Relaxed point defects in HoZnPO (P4/nmm)

Each is one defect in a periodic cell, named by the atoms that it adds and removes. Nearby atoms may have rearranged, and its site needn't be the most stable one. Unless it was free, the lattice is the bulk crystal's, which may come from another functional.

One interstitial H atom (HHo16O16P16Zn16, charge +1), loosely relaxed in r2SCAN:
65
Lattice="-7.7161 -7.7161 0 7.7161 -7.7161 0 0 -7.7161 8.6268" pbc="T T T"
O -0.969 -14.467 0.028
O -2.891 -12.535 0.023
O 0.964 -12.533 0.027
O -4.818 -10.608 0.022
O -0.97 -10.613 0.024
O 2.899 -10.613 0.026
O -6.753 -8.685 0.028
O -2.897 -8.688 0.02
O 4.827 -8.686 0.022
O -4.82 -6.751 0.028
O -2.895 -4.818 0.021
O -0.969 -2.892 0.02
Ho 0.961 -14.467 1.113
Ho -2.898 -10.61 1.133
Ho 0.961 -10.587 1.094
Ho 4.823 -10.611 1.133
Ho -2.875 -6.753 1.09
Ho 0.958 -6.751 1.08
Ho 4.798 -6.753 1.092
Ho 0.961 -2.918 1.09
P -0.982 -16.41 2.815
P -4.83 -12.544 2.813
P -0.978 -12.532 2.823
P 2.917 -12.525 2.808
P -4.798 -8.7 2.803
P -0.953 -8.675 2.81
P 2.887 -8.674 2.812
P -0.95 -4.829 2.811
Zn 0.973 -16.513 4.235
Zn 0.974 -12.398 4.233
Zn -0.976 -18.339 4.344
Zn -4.841 -14.467 4.341
Zn -1.11 -14.475 4.268
Zn 3.01 -14.472 4.251
Zn -6.751 -12.542 4.332
Zn -2.917 -12.524 4.33
Zn 4.846 -12.526 4.324
Zn -4.812 -10.624 4.344
Zn -0.977 -10.592 4.346
Zn 2.907 -10.59 4.344
Zn -2.873 -8.695 4.324
Zn 0.965 -8.665 4.325
Zn 4.799 -8.697 4.33
Zn -0.959 -6.752 4.343
P 0.956 -14.458 5.532
P 0.964 -18.319 5.845
P -2.918 -14.469 5.85
P 4.819 -14.469 5.841
P 0.965 -10.597 5.845
P -2.896 -10.609 5.851
P 4.821 -10.613 5.851
P 0.956 -6.746 5.854
H 1.036 -14.531 6.952
Ho -1.008 -16.442 7.543
Ho 2.943 -16.445 7.546
Ho -1.006 -12.497 7.54
Ho 2.941 -12.494 7.544
Ho -0.955 -20.262 7.56
Ho -4.829 -16.389 7.559
Ho -4.827 -12.546 7.559
Ho -0.953 -8.672 7.558
O 0.964 -16.387 8.578
O -0.955 -14.469 8.575
O 2.883 -14.469 8.58
O 0.964 -12.551 8.574

One interstitial H atom (HHo16O16P16Zn16, charge -1), relaxed in r2SCAN:
65
Lattice="-7.7161 -7.7161 0 7.7161 -7.7161 0 0 -7.7161 8.6268" pbc="T T T"
O 0.966 -8.675 0.015
O -0.958 -6.749 0.016
O 2.893 -6.749 0.015
O 0.966 -4.825 0.012
Ho 0.962 -14.466 1.066
Ho -2.895 -10.607 1.093
Ho 0.961 -10.611 1.096
Ho 4.82 -10.607 1.093
Ho -2.894 -6.75 1.097
Ho 0.964 -6.749 1.111
Ho 4.821 -6.75 1.098
Ho 0.962 -2.89 1.094
P -1.036 -16.481 2.788
P -4.823 -12.55 2.826
P -1.026 -12.454 2.792
P 2.966 -12.457 2.793
P -4.743 -8.765 2.789
P -0.953 -8.664 2.826
P 2.894 -8.666 2.825
P -0.951 -4.834 2.826
H 0.961 -14.476 3.072
Zn 0.969 -16.354 4.194
Zn -0.903 -14.466 4.198
Zn 2.842 -14.469 4.207
Zn 0.971 -12.569 4.218
Zn -0.972 -18.335 4.35
Zn -2.891 -16.401 4.339
Zn -4.817 -14.466 4.349
Zn -6.746 -12.54 4.332
Zn -2.89 -12.53 4.335
Zn 4.829 -12.528 4.333
Zn -4.811 -10.619 4.348
Zn 2.906 -10.596 4.347
Zn -2.887 -8.686 4.338
Zn 0.971 -8.673 4.325
Zn -0.968 -6.749 4.35
Zn -0.972 -10.595 4.35
P 0.965 -18.309 5.816
P -2.864 -14.465 5.818
P 0.964 -14.467 5.838
P 4.792 -14.465 5.816
P 0.967 -10.618 5.818
P -2.893 -10.608 5.869
P 4.822 -10.61 5.869
P 0.965 -6.75 5.851
Ho -0.965 -20.248 7.534
Ho -4.815 -16.399 7.535
Ho -0.951 -16.385 7.528
Ho 2.89 -16.388 7.529
Ho -4.814 -12.534 7.534
Ho -0.953 -12.545 7.529
Ho 2.891 -12.544 7.529
Ho -0.964 -8.685 7.534
O 0.965 -20.232 8.612
O -0.96 -18.314 8.622
O 2.893 -18.318 8.624
O -2.883 -16.392 8.621
O 4.816 -16.392 8.622
O -4.799 -14.466 8.621
O 6.73 -14.467 8.613
O -2.884 -12.539 8.624
O 4.816 -12.539 8.625
O -0.961 -10.617 8.624
O 2.894 -10.615 8.624
O 0.965 -8.7 8.614
